Relaxed point defects in Rh3SnInSe2 (R-3m)

Each is one defect in a periodic cell, named by the atoms that it adds and removes. Nearby atoms may have rearranged, and its site needn't be the most stable one. Unless it was free, the lattice is the bulk crystal's, which may come from another functional.

Rh in place of one Sn atom (In8Rh25Se16Sn7, charge -4, atomic moments summing to 1.1 μB), loosely relaxed in r2SCAN:
56
Lattice="11.3079 0 0 5.6539 -9.7929 0 5.6539 -3.2643 -9.4866" pbc="T T T"
In 11.298 -13.038 -9.467
Se 11.309 -6.501 -8.973
Se 14.13 -11.459 -8.887
Se 19.789 -11.453 -8.888
Se 16.952 -6.466 -8.897
Sn 11.303 -9.792 -7.157
Rh 12.704 -7.356 -7.17
Rh 9.887 -7.327 -7.171
Rh 8.505 -9.802 -7.13
Rh 14.13 -9.81 -7.128
Sn 16.954 -9.792 -7.133
Rh 18.362 -7.351 -7.149
Rh 15.525 -7.321 -7.144
Sn 8.474 -4.901 -7.112
Rh 11.311 -4.915 -7.097
Sn 14.129 -4.904 -7.107
Rh 7.048 -2.454 -7.077
Rh 9.88 -2.476 -7.1
Rh 12.719 -2.456 -7.102
Rh 15.539 -2.482 -7.077
Rh 5.672 -4.894 -7.015
Se 8.473 -8.162 -5.371
Se 14.123 -8.168 -5.371
Se 11.306 -3.276 -5.325
Se 5.646 -3.246 -5.23
In 5.642 -6.514 -4.705
In 11.314 -6.517 -4.742
In 8.475 -1.648 -4.725
In 14.13 -1.647 -4.721
Se 11.303 -9.779 -4.148
Se 16.951 -9.768 -4.141
Se 8.489 -4.918 -4.137
Se 14.127 -4.9 -4.144
Rh 5.657 -3.321 -2.796
Rh 9.862 -10.568 -2.401
Rh 12.742 -10.562 -2.405
Rh 18.357 -10.595 -2.357
Sn 8.479 -8.171 -2.359
Rh 11.294 -8.164 -2.366
Sn 14.136 -8.167 -2.364
Rh 7.114 -5.783 -2.385
Rh 15.52 -5.766 -2.404
Rh 9.924 -5.708 -2.356
Rh 12.727 -5.74 -2.365
Rh 8.503 -3.266 -2.416
Sn 11.308 -3.26 -2.375
Rh 14.089 -3.261 -2.406
Rh 9.89 -0.815 -2.359
Rh 16.947 -8.176 -2.322
Se 5.646 -6.468 -0.611
Se 11.319 -6.528 -0.576
Se 2.858 -1.655 -0.627
Se 8.428 -1.664 -0.628
In 2.85 -4.878 -0.045
In 8.464 -4.885 -0.037
In 5.648 -0.036 -0.029

Rh in place of one Se atom (In8Rh25Se15Sn8, charge +1, atomic moments summing to 1.9 μB), relaxed in r2SCAN:
56
Lattice="11.3079 0 0 5.6539 -9.7929 0 5.6539 -3.2643 -9.4866" pbc="T T T"
In 16.964 -13.046 -9.481
In 14.138 -8.141 -9.483
Se 19.808 -11.466 -8.873
Se 14.152 -11.445 -8.884
Se 11.304 -6.517 -8.883
Se 16.956 -6.457 -8.826
Rh 14.192 -9.771 -7.183
Rh 19.717 -9.773 -7.194
Rh 7.026 -2.467 -7.156
Rh 9.961 -12.236 -7.103
Rh 15.556 -12.228 -7.111
Sn 11.312 -9.8 -7.112
Sn 16.957 -9.75 -7.086
Rh 7.059 -7.283 -7.071
Rh 9.88 -7.335 -7.121
Rh 12.711 -7.346 -7.115
Rh 15.528 -7.281 -7.08
Sn 8.465 -4.874 -7.106
Rh 11.312 -4.878 -7.129
Sn 14.155 -4.872 -7.086
Rh 5.636 -4.781 -7.056
Rh 12.753 -2.466 -7.1
Se 8.481 -8.197 -5.361
Se 14.121 -8.195 -5.356
Se 11.311 -3.257 -5.344
Rh 5.713 -3.186 -4.978
In 11.309 -6.527 -4.766
In 5.661 -6.388 -4.759
In 2.933 -1.704 -4.78
In 8.372 -1.694 -4.79
Se 16.957 -9.773 -4.152
Se 11.299 -9.726 -4.154
Se 8.463 -4.88 -4.16
Se 14.151 -4.883 -4.155
Rh 9.879 -10.627 -2.437
Rh 15.526 -10.593 -2.4
Rh 18.365 -10.602 -2.387
Rh 5.646 -8.15 -2.364
Sn 8.472 -8.187 -2.408
Sn 14.151 -8.192 -2.408
Rh 12.767 -5.79 -2.404
Rh 4.281 -5.685 -2.4
Rh 7.112 -5.745 -2.359
Rh 9.921 -5.735 -2.429
Rh 8.517 -3.295 -2.35
Sn 11.299 -3.221 -2.386
Rh 7.049 -0.839 -2.431
Rh 11.29 -8.18 -2.279
Sn 5.649 -3.268 -2.271
Rh 14.074 -3.295 -2.341
Se 5.658 -6.51 -0.601
Se 11.313 -6.461 -0.592
Se 2.826 -1.626 -0.613
Se 8.462 -1.623 -0.615
In 16.964 -9.791 -0.031
In 2.826 -4.881 0.001

Rh in place of one Se atom (In8Rh25Se15Sn8, charge -1, atomic moments summing to 1.9 μB), relaxed in r2SCAN:
56
Lattice="11.3079 0 0 5.6539 -9.7929 0 5.6539 -3.2643 -9.4866" pbc="T T T"
Se 19.816 -11.465 -8.886
Se 14.161 -11.426 -8.917
Se 11.308 -6.522 -8.88
Se 16.958 -6.484 -8.853
Rh 12.683 -12.26 -7.202
Rh 14.166 -9.782 -7.175
Rh 19.767 -9.79 -7.182
Sn 11.309 -9.83 -7.118
Sn 16.967 -9.783 -7.093
Rh 7.07 -7.321 -7.107
Rh 9.889 -7.346 -7.116
Rh 12.717 -7.349 -7.112
Rh 15.535 -7.313 -7.102
Sn 8.456 -4.875 -7.116
Rh 11.306 -4.888 -7.118
Sn 14.159 -4.877 -7.08
Rh 5.647 -4.815 -7.087
Rh 4.299 -2.48 -7.109
Rh 9.89 -2.454 -7.132
Rh 12.73 -2.456 -7.132
Se 8.477 -8.204 -5.363
Se 14.13 -8.199 -5.358
Se 11.305 -3.243 -5.358
Rh 5.795 -3.254 -4.989
In 11.302 -6.531 -4.761
In 5.65 -6.372 -4.768
In 2.99 -1.747 -4.781
In 8.34 -1.72 -4.805
Se 16.961 -9.79 -4.158
Se 11.302 -9.748 -4.156
Se 8.462 -4.888 -4.182
Se 14.121 -4.904 -4.16
Rh 9.89 -10.606 -2.39
Rh 12.71 -10.61 -2.4
Rh 15.538 -10.604 -2.381
Rh 18.369 -10.609 -2.38
Sn 8.462 -8.166 -2.394
Sn 14.149 -8.17 -2.386
Rh 16.953 -8.155 -2.389
Rh 7.09 -5.725 -2.372
Rh 9.914 -5.703 -2.414
Rh 12.729 -5.743 -2.389
Rh 15.549 -5.708 -2.396
Rh 8.484 -3.273 -2.399
Rh 14.107 -3.282 -2.371
Sn 11.3 -3.24 -2.385
Rh 11.298 -8.161 -2.326
Sn 5.638 -3.276 -2.296
Se 5.651 -6.528 -0.615
Se 11.298 -6.486 -0.598
Se 2.822 -1.637 -0.609
Se 8.465 -1.642 -0.614
In 5.664 -9.781 -0.041
In 11.311 -9.781 -0.002
In 8.477 -4.889 -0.013
In 14.132 -4.901 -0.009

In in place of one Rh atom (In9Rh23Se16Sn8, charge +2), relaxed in r2SCAN:
56
Lattice="11.3079 0 0 5.6539 -9.7929 0 5.6539 -3.2643 -9.4866" pbc="T T T"
In 19.788 -8.18 -9.474
In 5.674 -3.285 -9.48
In 11.306 -3.28 -9.479
In 14.141 -8.298 -9.366
Se 19.794 -11.454 -8.874
Se 14.139 -11.426 -8.895
Se 11.343 -6.522 -8.897
Se 16.936 -6.518 -8.896
Rh 9.911 -7.359 -7.151
Rh 18.378 -7.359 -7.159
Sn 8.484 -4.91 -7.163
Rh 12.721 -12.244 -7.142
Rh 18.365 -12.225 -7.085
Rh 8.487 -9.794 -7.116
Sn 11.296 -9.794 -7.117
Rh 14.142 -9.794 -7.116
Sn 16.981 -9.793 -7.118
Rh 12.733 -7.336 -7.101
Rh 15.556 -7.34 -7.094
Rh 5.66 -4.897 -7.117
Rh 11.316 -4.898 -7.118
Sn 14.14 -4.886 -7.072
Rh 9.89 -2.465 -7.137
Rh 4.245 -2.437 -7.078
Se 8.483 -8.131 -5.362
Se 14.139 -8.161 -5.341
Se 5.687 -3.275 -5.34
Se 11.281 -3.273 -5.34
In 14.137 -11.293 -4.867
In 8.49 -11.407 -4.761
In 11.317 -6.516 -4.757
In 16.951 -6.51 -4.755
Se 8.473 -5.078 -4.286
Se 14.134 -4.905 -4.152
Se 11.313 -9.786 -4.146
Se 16.983 -9.785 -4.147
Rh 7.094 -10.571 -2.373
Rh 9.907 -10.588 -2.369
Rh 11.31 -8.161 -2.376
Sn 14.131 -8.177 -2.389
Rh 16.958 -8.162 -2.376
Sn 8.493 -8.144 -2.364
Rh 12.719 -5.737 -2.379
Rh 15.532 -5.745 -2.375
Rh 2.829 -3.263 -2.376
Sn 5.49 -3.269 -2.378
In 8.482 -3.266 -2.369
Sn 11.478 -3.26 -2.374
Rh 7.09 -0.888 -2.44
Rh 9.919 -0.903 -2.439
Rh 7.055 -5.634 -2.312
Rh 9.884 -5.638 -2.31
Se 5.641 -6.539 -0.602
Se 11.311 -6.538 -0.603
Se 2.836 -1.624 -0.598
Se 8.498 -1.444 -0.462

In in place of one Rh atom (In9Rh23Se16Sn8, charge +1, atomic moments summing to 1 μB), relaxed in r2SCAN:
56
Lattice="11.3079 0 0 5.6539 -9.7929 0 5.6539 -3.2643 -9.4866" pbc="T T T"
In 19.789 -8.178 -9.479
In 14.14 -8.3 -9.374
Se 19.792 -11.455 -8.872
Se 14.14 -11.429 -8.896
Se 11.343 -6.519 -8.898
Se 16.938 -6.518 -8.897
Rh 9.908 -7.361 -7.155
Rh 18.379 -7.36 -7.159
Sn 8.484 -4.91 -7.162
Rh 12.72 -12.241 -7.139
Rh 18.368 -12.223 -7.082
Rh 8.487 -9.794 -7.116
Sn 11.293 -9.795 -7.117
Rh 14.143 -9.795 -7.116
Sn 16.984 -9.793 -7.117
Rh 12.729 -7.34 -7.103
Rh 15.557 -7.343 -7.097
Rh 5.66 -4.898 -7.117
Rh 11.316 -4.899 -7.117
Sn 14.14 -4.886 -7.073
Rh 9.893 -2.462 -7.136
Rh 4.243 -2.438 -7.078
Se 8.485 -8.129 -5.363
Se 14.138 -8.158 -5.34
Se 5.686 -3.275 -5.339
Se 11.282 -3.276 -5.339
In 14.139 -11.292 -4.86
In 8.488 -11.409 -4.757
In 5.655 -6.517 -4.746
In 11.309 -6.522 -4.746
Se 8.485 -5.084 -4.288
Se 11.311 -9.79 -4.145
Se 16.975 -9.79 -4.144
Se 14.137 -4.91 -4.149
Rh 7.091 -10.576 -2.379
Rh 9.904 -10.595 -2.375
Rh 11.31 -8.161 -2.376
Sn 14.134 -8.192 -2.374
Rh 16.96 -8.161 -2.376
Sn 8.49 -8.129 -2.377
Rh 12.721 -5.73 -2.375
Rh 15.535 -5.74 -2.368
Rh 2.829 -3.264 -2.377
Sn 5.503 -3.269 -2.378
In 8.482 -3.265 -2.369
Sn 11.465 -3.26 -2.373
Rh 7.088 -0.897 -2.446
Rh 9.913 -0.908 -2.436
Rh 7.059 -5.629 -2.315
Rh 9.885 -5.628 -2.304
Se 5.649 -6.535 -0.605
Se 11.313 -6.533 -0.606
Se 2.833 -1.621 -0.601
Se 8.486 -1.437 -0.46
In 5.66 -0.009 -0.005
In 11.315 -0.013 -0.004

In in place of one Se atom (In9Rh24Se15Sn8, charge +3), relaxed in r2SCAN:
56
Lattice="11.3079 0 0 5.6539 -9.7929 0 5.6539 -3.2643 -9.4866" pbc="T T T"
In 14.16 -8.152 -9.475
In 11.306 -3.276 -9.445
Se 19.77 -11.451 -8.863
Se 14.163 -11.418 -8.872
Se 11.309 -6.5 -8.86
Se 16.953 -6.423 -8.756
Rh 9.932 -12.26 -7.176
Rh 12.667 -12.231 -7.219
Sn 11.294 -9.77 -7.218
Rh 14.234 -9.762 -7.184
Rh 19.737 -9.762 -7.2
Rh 18.367 -12.225 -7.095
Sn 16.969 -9.756 -7.131
Rh 12.716 -7.372 -7.144
Rh 7.058 -7.301 -7.072
Rh 9.87 -7.327 -7.148
Rh 15.526 -7.264 -7.062
Sn 8.461 -4.874 -7.078
Rh 11.34 -4.875 -7.118
Sn 14.154 -4.867 -7.057
Rh 9.877 -2.474 -7.115
Rh 5.672 -4.764 -7.039
Se 8.501 -8.193 -5.365
Se 14.104 -8.186 -5.355
Se 11.297 -3.264 -5.335
In 5.674 -2.702 -4.879
In 14.308 -11.358 -4.842
In 19.63 -11.371 -4.825
In 11.306 -6.456 -4.789
In 5.659 -6.524 -4.734
Se 16.97 -9.791 -4.167
Se 11.303 -9.622 -4.198
Se 8.487 -4.881 -4.127
Se 14.135 -4.896 -4.138
Rh 4.262 -1.059 -2.66
Rh 7.043 -1.08 -2.684
Rh 7.093 -10.597 -2.395
Rh 15.519 -10.608 -2.414
Sn 8.477 -8.208 -2.423
Sn 14.152 -8.203 -2.426
Rh 16.944 -8.177 -2.403
Rh 9.917 -5.839 -2.437
Rh 12.73 -5.838 -2.422
Rh 4.244 -5.712 -2.36
Rh 7.091 -5.74 -2.353
Sn 11.307 -3.279 -2.377
Rh 8.626 -3.353 -2.265
Rh 13.983 -3.345 -2.295
Rh 11.323 -8.317 -2.192
Sn 5.668 -3.422 -2.072
Se 2.903 -1.609 -0.67
Se 8.395 -1.583 -0.676
Se 5.655 -6.58 -0.611
Se 11.312 -6.52 -0.602
In 16.964 -9.804 -0.076
In 14.112 -4.895 -0.004

In in place of one Se atom (In9Rh24Se15Sn8, charge +2, atomic moments summing to 0.9 μB), relaxed in r2SCAN:
56
Lattice="11.3079 0 0 5.6539 -9.7929 0 5.6539 -3.2643 -9.4866" pbc="T T T"
In 19.763 -8.17 -9.485
In 11.296 -3.278 -9.479
Se 14.203 -11.394 -8.933
Se 11.303 -6.513 -8.864
Se 19.794 -11.469 -8.836
Se 16.982 -6.445 -8.803
Rh 12.706 -12.236 -7.276
Sn 11.317 -9.79 -7.182
Rh 14.164 -9.76 -7.195
Rh 19.706 -9.775 -7.182
Rh 9.958 -12.237 -7.116
Rh 15.558 -12.221 -7.132
Sn 16.967 -9.763 -7.133
Rh 9.902 -7.378 -7.134
Rh 7.097 -7.27 -7.084
Rh 12.743 -7.32 -7.137
Rh 15.566 -7.318 -7.095
Sn 8.457 -4.858 -7.105
Rh 11.274 -4.877 -7.13
Sn 14.155 -4.875 -7.069
Rh 12.741 -2.475 -7.081
Rh 5.605 -4.799 -7.039
Se 8.492 -8.198 -5.359
Se 14.123 -8.172 -5.366
Se 11.287 -3.268 -5.342
In 5.917 -2.941 -4.943
In 19.722 -11.41 -4.774
In 14.321 -11.317 -4.847
In 11.31 -6.492 -4.782
In 5.648 -6.519 -4.743
Se 16.963 -9.787 -4.168
Se 11.256 -9.687 -4.184
Se 8.486 -4.892 -4.129
Se 14.13 -4.886 -4.147
Rh 6.973 -1.155 -2.678
Rh 9.832 -10.599 -2.459
Rh 15.474 -10.574 -2.427
Sn 8.44 -8.197 -2.414
Sn 14.161 -8.178 -2.417
Rh 16.961 -8.16 -2.404
Rh 9.88 -5.891 -2.432
Rh 12.681 -5.728 -2.425
Rh 15.5 -5.747 -2.353
Sn 11.325 -3.278 -2.366
Rh 12.679 -0.836 -2.375
Rh 7.044 -5.675 -2.346
Rh 8.672 -3.361 -2.278
Rh 14.083 -3.29 -2.326
Rh 11.47 -8.279 -2.249
Sn 5.542 -3.382 -2.101
Se 8.378 -1.599 -0.688
Se 5.641 -6.563 -0.608
Se 11.313 -6.53 -0.611
Se 2.815 -1.609 -0.612
In 11.311 -0.019 -0.056
In 8.504 -4.88 0

Sn in place of one Rh atom (In8Rh23Se16Sn9, charge +1), relaxed in r2SCAN:
56
Lattice="11.3079 0 0 5.6539 -9.7929 0 5.6539 -3.2643 -9.4866" pbc="T T T"
In 19.789 -8.181 -9.482
In 14.137 -8.309 -9.362
Se 19.792 -11.465 -8.865
Se 14.141 -11.433 -8.897
Se 11.344 -6.512 -8.902
Se 16.935 -6.514 -8.901
Rh 9.904 -7.361 -7.168
Rh 18.375 -7.362 -7.166
Sn 8.483 -4.911 -7.19
Rh 12.723 -12.245 -7.137
Rh 18.371 -12.224 -7.069
Rh 8.487 -9.794 -7.116
Sn 11.29 -9.795 -7.116
Rh 14.141 -9.794 -7.117
Sn 16.988 -9.793 -7.119
Rh 12.723 -7.339 -7.101
Rh 15.553 -7.338 -7.1
Rh 5.661 -4.898 -7.117
Rh 11.314 -4.898 -7.118
Rh 9.899 -2.459 -7.136
Rh 4.247 -2.436 -7.069
Sn 14.14 -4.884 -7.046
Se 8.486 -8.122 -5.371
Se 14.136 -8.152 -5.34
Se 5.69 -3.28 -5.334
Se 11.28 -3.283 -5.335
In 14.141 -11.278 -4.872
In 8.488 -11.406 -4.754
In 5.66 -6.534 -4.741
In 11.305 -6.536 -4.738
Se 8.492 -5.072 -4.301
Se 11.317 -9.795 -4.139
Se 16.966 -9.796 -4.14
Se 14.139 -4.916 -4.143
Rh 7.092 -0.932 -2.454
Rh 7.087 -10.577 -2.386
Rh 9.903 -10.599 -2.384
Rh 11.31 -8.162 -2.375
Sn 14.135 -8.202 -2.362
Rh 16.957 -8.162 -2.376
Sn 8.489 -8.119 -2.389
Rh 12.725 -5.728 -2.364
Rh 15.541 -5.735 -2.362
Rh 2.828 -3.264 -2.376
Sn 5.491 -3.27 -2.38
Sn 8.482 -3.266 -2.374
Sn 11.478 -3.259 -2.372
Rh 9.905 -0.936 -2.44
Rh 7.07 -5.604 -2.309
Rh 9.884 -5.591 -2.296
Se 5.657 -6.529 -0.61
Se 11.307 -6.528 -0.61
Se 2.831 -1.615 -0.606
Se 8.479 -1.457 -0.448
In 5.655 -9.789 -0.008
In 11.317 -9.787 -0.012

Sn in place of one Rh atom (In8Rh23Se16Sn9, charge +3), relaxed in r2SCAN:
56
Lattice="11.3079 0 0 5.6539 -9.7929 0 5.6539 -3.2643 -9.4866" pbc="T T T"
In 19.788 -8.18 -9.472
In 5.684 -3.279 -9.477
In 11.295 -3.274 -9.475
In 14.135 -8.304 -9.345
Se 19.791 -11.458 -8.875
Se 14.14 -11.427 -8.895
Se 11.343 -6.52 -8.897
Se 16.937 -6.518 -8.896
Rh 9.911 -7.357 -7.154
Rh 18.376 -7.356 -7.157
Sn 8.484 -4.91 -7.186
Rh 12.722 -12.25 -7.145
Rh 18.365 -12.228 -7.081
Rh 8.487 -9.794 -7.117
Sn 11.295 -9.795 -7.115
Rh 14.143 -9.794 -7.117
Sn 16.982 -9.793 -7.119
Rh 12.731 -7.33 -7.097
Rh 15.555 -7.333 -7.092
Rh 5.661 -4.897 -7.118
Rh 11.315 -4.898 -7.117
Rh 9.89 -2.469 -7.14
Rh 4.246 -2.442 -7.081
Sn 14.139 -4.885 -7.049
Se 8.485 -8.128 -5.36
Se 14.139 -8.158 -5.341
Se 5.686 -3.276 -5.34
Se 11.28 -3.275 -5.339
In 14.142 -11.284 -4.89
In 8.49 -11.407 -4.764
In 11.328 -6.523 -4.76
In 16.939 -6.515 -4.759
Se 8.47 -5.063 -4.298
Se 14.134 -4.905 -4.152
Se 11.314 -9.789 -4.144
Se 16.985 -9.786 -4.147
Rh 7.094 -10.565 -2.371
Rh 9.909 -10.582 -2.365
Rh 11.31 -8.161 -2.376
Sn 14.131 -8.173 -2.396
Rh 16.958 -8.162 -2.375
Sn 8.493 -8.148 -2.356
Rh 15.533 -5.75 -2.378
Rh 12.719 -5.742 -2.383
Rh 2.829 -3.264 -2.376
Sn 5.467 -3.27 -2.377
Sn 8.483 -3.266 -2.373
Sn 11.501 -3.259 -2.374
Rh 7.096 -0.907 -2.447
Rh 9.917 -0.923 -2.449
Rh 7.057 -5.615 -2.3
Rh 9.878 -5.618 -2.303
Se 5.638 -6.538 -0.602
Se 11.311 -6.535 -0.605
Se 2.836 -1.624 -0.598
Se 8.501 -1.465 -0.451

Sn in place of one Rh atom (In8Rh23Se16Sn9, charge +2, atomic moments summing to 0.9 μB), relaxed in r2SCAN:
56
Lattice="11.3079 0 0 5.6539 -9.7929 0 5.6539 -3.2643 -9.4866" pbc="T T T"
In 19.789 -8.179 -9.476
In 5.672 -3.272 -9.485
In 14.138 -8.307 -9.353
Se 19.791 -11.461 -8.872
Se 14.14 -11.43 -8.896
Se 11.344 -6.517 -8.899
Se 16.937 -6.517 -8.897
Rh 9.91 -7.359 -7.157
Rh 18.378 -7.357 -7.159
Sn 8.483 -4.911 -7.185
Rh 12.72 -12.245 -7.141
Rh 18.366 -12.226 -7.079
Rh 8.487 -9.794 -7.117
Sn 11.291 -9.796 -7.116
Rh 14.143 -9.794 -7.117
Sn 16.986 -9.792 -7.119
Rh 12.729 -7.335 -7.099
Rh 15.556 -7.336 -7.094
Rh 5.662 -4.897 -7.118
Rh 11.315 -4.898 -7.117
Sn 14.14 -4.884 -7.051
Rh 9.892 -2.466 -7.138
Rh 4.244 -2.442 -7.077
Se 8.486 -8.126 -5.364
Se 14.138 -8.156 -5.34
Se 5.687 -3.276 -5.338
Se 11.279 -3.277 -5.337
In 14.141 -11.281 -4.883
In 8.489 -11.408 -4.76
In 11.321 -6.528 -4.751
In 16.952 -6.522 -4.751
Se 8.483 -5.074 -4.298
Se 11.312 -9.792 -4.143
Se 16.978 -9.791 -4.144
Se 14.137 -4.909 -4.149
Rh 7.096 -0.913 -2.453
Rh 7.092 -10.57 -2.376
Rh 9.906 -10.589 -2.371
Rh 11.311 -8.161 -2.376
Sn 14.133 -8.189 -2.38
Rh 16.958 -8.162 -2.375
Sn 8.491 -8.132 -2.37
Rh 12.721 -5.735 -2.378
Rh 15.535 -5.745 -2.372
Rh 2.829 -3.263 -2.376
Sn 5.478 -3.269 -2.378
Sn 8.483 -3.266 -2.374
Sn 11.49 -3.26 -2.372
Rh 9.91 -0.926 -2.446
Rh 7.063 -5.613 -2.304
Rh 9.878 -5.613 -2.296
Se 5.645 -6.534 -0.605
Se 11.313 -6.531 -0.607
Se 2.834 -1.62 -0.601
Se 8.488 -1.455 -0.451
In 5.649 -0.003 0.001

Se in place of one Rh atom (In8Rh23Se17Sn8, charge +1), relaxed in r2SCAN:
56
Lattice="11.3079 0 0 5.6539 -9.7929 0 5.6539 -3.2643 -9.4866" pbc="T T T"
In 11.318 -3.264 -9.475
In 16.952 -3.265 -9.472
In 14.125 -8.347 -9.343
Se 19.783 -11.557 -8.864
Se 14.134 -11.442 -8.863
Se 11.335 -6.498 -8.903
Se 16.936 -6.51 -8.904
Rh 19.785 -9.817 -7.196
Rh 9.907 -7.377 -7.168
Rh 18.386 -7.367 -7.171
Sn 8.473 -4.897 -7.179
Sn 11.288 -9.804 -7.091
Rh 14.105 -9.809 -7.083
Sn 16.976 -9.804 -7.095
Rh 15.562 -7.372 -7.116
Rh 12.728 -7.328 -7.116
Rh 11.287 -4.895 -7.109
Sn 14.133 -4.89 -7.132
Rh 16.944 -4.909 -7.102
Rh 7.065 -2.47 -7.107
Rh 9.882 -2.444 -7.082
Rh 4.245 -2.442 -7.033
Rh 12.699 -2.443 -7.031
Se 8.489 -8.197 -5.404
Se 14.132 -8.143 -5.34
Se 5.706 -3.298 -5.309
Se 11.245 -3.3 -5.304
In 8.48 -11.407 -4.751
In 16.908 -6.532 -4.751
In 14.133 -11.242 -4.739
In 11.353 -6.53 -4.749
Se 8.462 -5.363 -4.313
Se 11.31 -9.736 -4.131
Se 16.976 -9.727 -4.132
Se 14.12 -4.884 -4.143
Se 8.512 -3.613 -2.464
Rh 12.718 -10.608 -2.395
Rh 15.585 -10.571 -2.368
Rh 7.094 -10.544 -2.38
Rh 9.898 -10.532 -2.36
Rh 5.713 -8.072 -2.38
Rh 11.342 -8.091 -2.37
Rh 12.673 -5.647 -2.361
Rh 2.849 -3.227 -2.381
Sn 5.526 -3.201 -2.382
Sn 11.458 -3.169 -2.373
Sn 14.132 -8.173 -2.33
Sn 8.486 -8.148 -2.326
Rh 9.81 -5.72 -2.258
Rh 15.493 -5.735 -2.347
Rh 7.039 -5.59 -2.276
Se 5.617 -6.497 -0.576
Se 11.32 -6.507 -0.578
Se 8.483 -1.661 -0.649
Se 2.831 -1.6 -0.598
In 14.129 -4.904 -0.003

Se in place of one Rh atom (In8Rh23Se17Sn8, charge -1), loosely relaxed in r2SCAN:
56
Lattice="11.3079 0 0 5.6539 -9.7929 0 5.6539 -3.2643 -9.4866" pbc="T T T"
In 14.16 -8.405 -9.067
Se 14.134 -11.426 -8.859
Se 19.789 -11.412 -8.898
Se 11.362 -6.561 -8.89
Se 16.902 -6.558 -8.891
Rh 9.902 -7.372 -7.158
Rh 18.371 -7.363 -7.16
Sn 14.132 -4.91 -7.164
Rh 9.894 -12.194 -7.113
Rh 18.381 -12.212 -7.117
Sn 11.291 -9.815 -7.075
Sn 16.98 -9.823 -7.069
Rh 19.782 -9.785 -7.121
Sn 8.477 -4.951 -7.138
Rh 11.335 -4.917 -7.135
Rh 16.916 -4.911 -7.141
Rh 7.064 -2.491 -7.114
Rh 9.902 -2.478 -7.114
Rh 12.707 -7.369 -7.018
Rh 15.565 -7.373 -7.012
Rh 14.124 -9.879 -6.938
Se 8.477 -8.142 -5.368
Se 5.63 -3.3 -5.358
Se 11.329 -3.3 -5.36
Se 14.132 -8.17 -5.262
In 8.482 -11.396 -4.763
In 5.676 -6.518 -4.77
In 11.27 -6.514 -4.767
In 8.486 -1.765 -4.644
Se 8.486 -4.824 -4.392
Se 14.129 -4.9 -4.15
Se 11.32 -9.779 -4.148
Se 16.95 -9.776 -4.146
Sn 8.479 -8.127 -2.481
Rh 7.06 -5.663 -2.549
Rh 9.868 -5.679 -2.528
Rh 7.085 -10.545 -2.389
Rh 9.878 -10.542 -2.389
Rh 5.65 -8.109 -2.41
Rh 11.321 -8.104 -2.424
Sn 14.131 -8.147 -2.381
Rh 4.232 -5.68 -2.353
Rh 12.692 -5.653 -2.358
Rh 2.825 -3.222 -2.416
Sn 5.548 -3.196 -2.44
Sn 11.402 -3.187 -2.431
Rh 7.041 -0.884 -2.42
Rh 9.925 -0.882 -2.42
Se 8.46 -3.865 -1.696
Se 5.729 -6.487 -0.649
Se 11.228 -6.497 -0.647
Se 2.828 -1.611 -0.615
Se 8.48 -1.224 -0.497
In 16.964 -9.79 -0.024
In 14.128 -4.899 -0.018
In 5.653 -0.009 -0.028

Se in place of one In atom (In7Rh24Se17Sn8, charge -1), loosely relaxed in r2SCAN:
56
Lattice="11.3079 0 0 5.6539 -9.7929 0 5.6539 -3.2643 -9.4866" pbc="T T T"
Se 14.162 -11.389 -8.893
Se 19.737 -11.373 -8.869
Se 16.953 -6.629 -8.915
Se 11.311 -6.487 -8.883
Rh 16.921 -4.797 -7.408
Rh 12.707 -12.209 -7.156
Sn 8.487 -4.89 -7.165
Rh 21.162 -12.194 -7.113
Sn 11.3 -9.795 -7.139
Rh 14.145 -9.782 -7.1
Rh 19.738 -9.772 -7.08
Rh 9.9 -7.369 -7.148
Rh 12.722 -7.351 -7.125
Rh 7.063 -7.292 -7.091
Rh 15.545 -7.325 -7.08
Rh 11.305 -4.915 -7.055
Sn 14.112 -4.891 -7.121
Rh 9.889 -2.462 -7.118
Rh 12.697 -2.453 -7.102
Sn 16.951 -9.783 -7.025
Se 5.663 -3.353 -5.409
Se 14.135 -8.164 -5.323
Se 8.491 -8.125 -5.326
Se 11.289 -3.255 -5.312
In 8.438 -1.664 -4.757
In 19.781 -11.423 -4.744
In 16.96 -6.582 -4.734
In 11.306 -6.532 -4.746
Se 11.325 -9.802 -4.193
Se 8.474 -4.903 -4.171
Se 14.131 -4.927 -4.161
Se 16.89 -9.836 -4.097
Sn 5.658 -3.281 -2.452
Rh 12.752 -10.591 -2.396
Sn 8.48 -8.173 -2.354
Rh 11.277 -8.168 -2.432
Rh 7.056 -5.7 -2.395
Rh 9.875 -5.732 -2.364
Rh 12.711 -5.738 -2.364
Rh 15.54 -5.722 -2.37
Rh 8.503 -3.27 -2.404
Sn 11.317 -3.297 -2.361
Rh 14.117 -3.287 -2.398
Rh 4.285 -0.856 -2.41
Rh 1.471 -0.826 -2.35
Rh 5.661 -8.171 -2.332
Sn 14.131 -8.16 -2.324
Rh 9.971 -0.836 -2.124
Se 11.297 -6.584 -0.611
Se 5.661 -6.494 -0.601
Se 2.899 -1.68 -0.62
Se 8.395 -1.701 -0.581
In 11.304 -9.784 -0.008
In 8.478 -4.918 -0.002
In 14.138 -4.903 -0.003
Se 11.281 -0.057 -0.049
